Relaxed structures from a DFT study of these cases:
- bulk monoclinic (P21/c) Hf0.5Zr0.5O2; ordered alloy, clamped to the polar phase's lattice in its (001) plane, twofold axis a along the polar phase's long axis
- bulk hcp Ru; stress-free
- a shorted capacitor of monoclinic (P21/c) Hf0.5Zr0.5O2 (001) between Ru(0001) electrodes; 8 cation planes thick, ordered alloy, clamped to the polar phase's lattice, twofold axis a along the polar phase's long axis, hcp Ru strained to fit the film, abrupt single-domain model

They can include metastable forms, forms that only their symmetry keeps from distorting, and reference structures, such as a clean host or a free molecule. Many lattices were held, and may come from another functional. Learned potentials proposed many of the starting structures, and made any amorphous part.

A periodic stack of film and electrode (24 Hf, 96 O, 78 Ru and 24 Zr atoms), relaxed in r2SCAN+rVV10 with its third lattice vector free:
222
Lattice="5.2469 5.0351 0 -5.2423 10.0702 0 1.0441 -2.0094 34.5273" pbc="T T T"
Zr 2.86 7.431 0.059
Zr -2.495 12.45 0.093
O 1.615 3.969 0.505
O -3.636 8.94 0.468
O 1.672 9.005 0.484
O -1.337 5.847 0.972
O 3.926 5.821 0.985
O -1.335 10.875 1.01
O 1.187 1.252 1.362
O 1.197 6.334 1.365
O 1.207 11.343 1.395
O 3.513 8.13 2.029
O -1.7 8.165 1.955
O -1.755 13.171 2.045
Zr 2.367 4.815 2.335
Zr -2.877 9.823 2.32
Zr 2.382 9.843 2.342
Hf -0.227 1.955 2.736
Hf -0.232 7.01 2.725
Hf -0.24 12.03 2.74
O 0.855 3.65 3.059
O -4.383 8.676 3.059
O 0.861 8.692 3.055
O -1.341 5.459 3.69
O 3.901 5.45 3.699
O -1.352 10.48 3.697
O 1.34 5.957 3.958
O -3.905 10.983 3.958
O 1.342 10.986 3.972
O -0.855 2.692 4.683
O -0.869 7.74 4.661
O -0.848 12.756 4.688
Hf 0.206 4.425 4.942
Hf 0.205 9.463 4.946
Hf 0.207 14.493 4.946
Zr -2.419 6.603 5.354
Zr 2.827 6.602 5.352
Zr -2.42 11.634 5.35
O 1.767 3.298 5.617
O -3.48 8.333 5.624
O 1.76 8.33 5.621
O -1.28 5.047 6.335
O 3.967 5.045 6.34
O -1.278 10.081 6.341
O 1.22 5.566 6.561
O -4.024 10.602 6.562
O 1.222 10.601 6.568
O -1.822 7.304 7.314
O 3.417 7.3 7.317
O -1.828 12.334 7.319
Zr 2.37 4.01 7.558
Zr -2.874 9.048 7.56
Zr 2.37 9.046 7.559
Hf -0.247 1.153 7.969
Hf -0.243 6.187 7.968
Hf -0.243 11.224 7.97
O 0.779 2.898 8.213
O 0.784 7.931 8.217
O 0.785 12.967 8.217
O 3.869 4.649 8.958
O -1.377 4.651 8.956
O -1.375 9.685 8.96
O 1.317 5.167 9.168
O -3.927 10.203 9.17
O 1.318 10.201 9.172
O -0.844 1.885 9.911
O -0.843 6.921 9.91
O -0.838 11.954 9.914
Hf 0.185 3.628 10.157
Hf 0.185 8.664 10.159
Hf 0.188 13.698 10.159
Zr -2.428 5.806 10.569
Zr 2.816 5.804 10.568
Zr -2.428 10.841 10.57
O 1.769 2.517 10.808
O 1.763 7.547 10.813
O -3.476 7.551 10.811
O -1.281 4.25 11.56
O 3.964 4.249 11.565
O -1.279 9.285 11.567
O 1.218 4.77 11.787
O -4.026 9.806 11.788
O 1.221 9.804 11.792
O -1.819 6.521 12.507
O 3.421 6.518 12.503
O -1.826 11.553 12.51
Zr 2.362 3.217 12.777
Zr -2.885 8.248 12.775
Zr 2.361 8.247 12.773
Hf -0.263 5.387 13.182
Hf 4.98 5.392 13.181
Hf -0.266 10.425 13.185
O 0.789 2.093 13.44
O 0.796 12.156 13.445
O 0.811 7.109 13.468
O -1.401 3.863 14.155
O 3.846 3.867 14.17
O -1.399 8.892 14.17
O 1.293 4.369 14.431
O -3.96 9.398 14.429
O 1.28 9.39 14.438
O -0.922 6.157 15.073
O 4.323 6.174 15.069
O -0.916 11.199 15.068
Hf 0.181 2.819 15.388
Hf 0.173 7.837 15.402
Hf 0.168 12.892 15.391
Zr -2.443 5.005 15.786
Zr 2.819 5.025 15.809
Zr -2.427 10.033 15.794
O 1.694 1.675 16.085
O 1.672 11.751 16.101
O 1.639 6.68 16.176
O -1.268 3.504 16.73
O 3.996 3.525 16.765
O -1.257 8.513 16.762
O 1.276 3.969 17.119
O -3.984 9.024 17.143
O 1.279 8.997 17.155
O -1.732 5.839 17.646
O -1.671 10.877 17.624
O 3.577 5.903 17.663
Zr 2.436 2.395 18.036
Zr -2.919 7.415 18.07
Zr 2.335 7.416 18.14
Hf -0.261 4.683 18.301
Hf 5.026 4.749 18.403
Hf -0.247 9.683 18.37
O 0.911 1.364 18.794
O 0.745 6.33 18.841
O 0.771 11.386 18.757
O -1.548 3.486 19.29
O 3.464 3.674 19.269
O -1.787 8.626 19.283
Ru 1.599 1.451 20.903
Ru 0.883 11.234 20.906
Ru 4.097 2.717 21.047
Ru -0.332 3.083 21.025
Ru 2.083 4.19 20.964
Ru -2.351 4.599 20.997
Ru 0.146 5.89 20.956
Ru -1.914 7.395 21.02
Ru 0.542 8.551 21.015
Ru -4.033 8.893 21.029
Ru -1.558 10.001 21.02
Ru 2.505 6.942 21.122
Ru 4.477 5.431 21.152
Ru -1.439 5.88 23.049
Ru 1.376 9.78 23.047
Ru 2.171 0.082 23.091
Ru 0.175 1.644 23.106
Ru 2.565 2.769 23.061
Ru 5.015 3.931 23.13
Ru 0.573 4.351 23.055
Ru -3.456 7.428 23.071
Ru 3.395 8.217 23.106
Ru -1.038 8.608 23.134
Ru -0.636 11.299 23.059
Ru 2.961 5.484 23.175
Ru 0.967 7.073 23.156
Ru 1.664 1.519 25.232
Ru -2.369 4.626 25.239
Ru -1.962 7.314 25.241
Ru -1.564 10.042 25.244
Ru 0.86 11.204 25.225
Ru 4.08 2.662 25.251
Ru -0.348 3.074 25.255
Ru 2.056 4.202 25.255
Ru 4.494 5.388 25.262
Ru 0.052 5.773 25.26
Ru 2.477 6.948 25.268
Ru 0.464 8.505 25.258
Ru -3.976 8.865 25.255
Ru 2.168 0.078 27.405
Ru 0.15 1.609 27.431
Ru 2.572 2.768 27.41
Ru 4.984 3.945 27.401
Ru 0.547 4.307 27.398
Ru 2.971 5.497 27.414
Ru -1.468 5.863 27.387
Ru 0.956 7.039 27.393
Ru -3.485 7.423 27.395
Ru 3.378 8.185 27.417
Ru -1.047 8.61 27.4
Ru 1.357 9.737 27.402
Ru -0.654 11.293 27.423
Ru 1.234 -1.193 29.526
Ru 2.049 4.203 29.524
Ru 0.041 5.738 29.498
Ru -1.953 7.327 29.482
Ru 1.646 1.513 29.598
Ru 4.078 2.657 29.566
Ru -0.367 3.031 29.606
Ru -2.385 4.594 29.552
Ru 4.466 5.382 29.585
Ru 2.449 6.931 29.606
Ru 0.435 8.459 29.601
Ru -1.557 10.042 29.593
Ru 0.834 11.166 29.551
Ru -1.496 5.869 31.536
Ru -3.468 7.381 31.505
Ru 2.151 0.021 31.61
Ru 2.567 2.812 31.638
Ru 5.039 3.918 31.626
Ru 0.466 4.26 31.639
Ru 2.925 5.418 31.637
Ru 1.342 9.728 31.631
Ru 0.863 6.921 31.696
Ru 3.359 8.211 31.658
Ru -1.073 8.623 31.691
Ru 0.125 1.579 31.75
Ru -0.589 11.36 31.755
O 2.788 4.195 33.375
O -2.463 9.144 33.389
O 2.552 9.327 33.365
O 0.244 6.498 33.816
O 0.222 1.443 33.902
O 0.083 11.464 33.866
Hf 1.233 3.152 34.284
Hf -4.04 8.086 34.252
Hf 1.244 8.15 34.352
Zr -1.352 5.419 34.517
